Relaxed structures: GaAs/In0.4375Al0.5625As on GaAs(001)

Each layer is strained to the substrate's lattice, and an alloy is one quasirandom cell.

A superlattice of the two layers (Al14As48Ga24In10), relaxed in r2SCAN:
96
Lattice="7.9917 0 0 0 7.9917 0 0 0 35.0613" pbc="T T T"
Ga 7.98 4.012 0.646
Ga 4.006 4.011 0.694
Ga 4.006 7.976 0.697
Ga 7.98 7.976 0.653
As 1.986 3.998 2.073
As 6.005 4.014 2.1
As 1.987 7.99 2.076
As 6.004 7.973 2.103
Ga 1.992 1.999 3.49
Ga 6 1.999 3.494
Ga 1.992 5.993 3.495
Ga 5.999 5.993 3.529
As 0.001 1.998 4.915
As 3.995 1.998 4.907
As 0.008 5.994 4.928
As 3.988 5.993 4.92
Ga 0.002 0.003 6.333
Ga 3.993 0.003 6.332
Ga 0.002 3.993 6.333
Ga 3.993 3.993 6.332
As 1.995 0.002 7.75
As 5.997 0.001 7.747
As 1.995 3.994 7.749
As 5.996 3.995 7.746
Ga 1.993 1.998 9.164
Ga 5.999 1.998 9.164
Ga 1.993 5.993 9.164
Ga 5.998 5.993 9.164
As 0.002 1.999 10.594
As 3.994 1.999 10.565
As 0.001 5.992 10.597
As 3.995 5.993 10.568
Ga 0.003 0.002 12.016
Ga 3.993 0.002 11.975
Ga 0.003 3.993 12.023
Ga 3.994 3.993 11.977
As 2.023 0.001 13.417
As 5.969 0.008 13.403
As 2.025 3.994 13.423
As 5.968 3.988 13.41
Ga 2.041 1.994 14.843
Ga 5.952 1.995 14.837
Ga 2.042 5.997 14.839
Ga 5.955 5.997 14.805
As 7.977 5.995 16.141
As 7.989 1.995 16.168
As 3.999 1.988 16.345
As 4.019 6.003 16.316
Al 4.012 4.008 17.748
In 7.966 4.008 17.784
Al 4.014 7.978 17.787
In 7.967 7.979 17.79
As 2.109 4.086 19.242
As 5.87 3.991 19.325
As 2.094 7.903 19.278
As 5.891 0.004 19.36
In 2.049 2.014 20.799
Al 5.943 2.014 20.764
Al 2.045 5.978 20.756
Al 5.947 5.978 20.751
As 7.989 5.896 22.105
As 7.875 2.095 22.231
As 4 5.993 22.24
As 4.12 1.996 22.369
Al 4.025 4.03 23.709
Al 7.953 4.034 23.698
Al 4.029 7.955 23.711
In 7.95 7.954 23.712
As 2.002 4.001 25.056
As 2.106 0.001 25.158
As 5.979 4.11 25.174
As 5.873 7.883 25.277
In 2.071 2.03 26.755
In 5.936 2.026 26.75
In 2.065 5.968 26.759
Al 5.94 5.97 26.754
As 7.889 5.987 28.163
As 0.006 2.003 28.285
As 4.118 5.971 28.388
As 4.006 2.013 28.51
In 7.951 7.95 29.843
Al 4.034 7.954 29.849
Al 4.034 4.028 29.883
In 7.949 4.036 29.857
As 2.087 4.119 31.326
As 2.094 7.868 31.308
As 5.893 7.987 31.441
As 5.898 3.999 31.46
In 2.028 1.993 32.807
Al 5.963 1.993 32.859
Al 2.029 5.998 32.854
Al 5.964 5.997 32.867
As 0.003 5.998 34.249
As 7.91 1.994 34.32
As 3.993 5.996 34.316
As 4.079 1.996 34.387
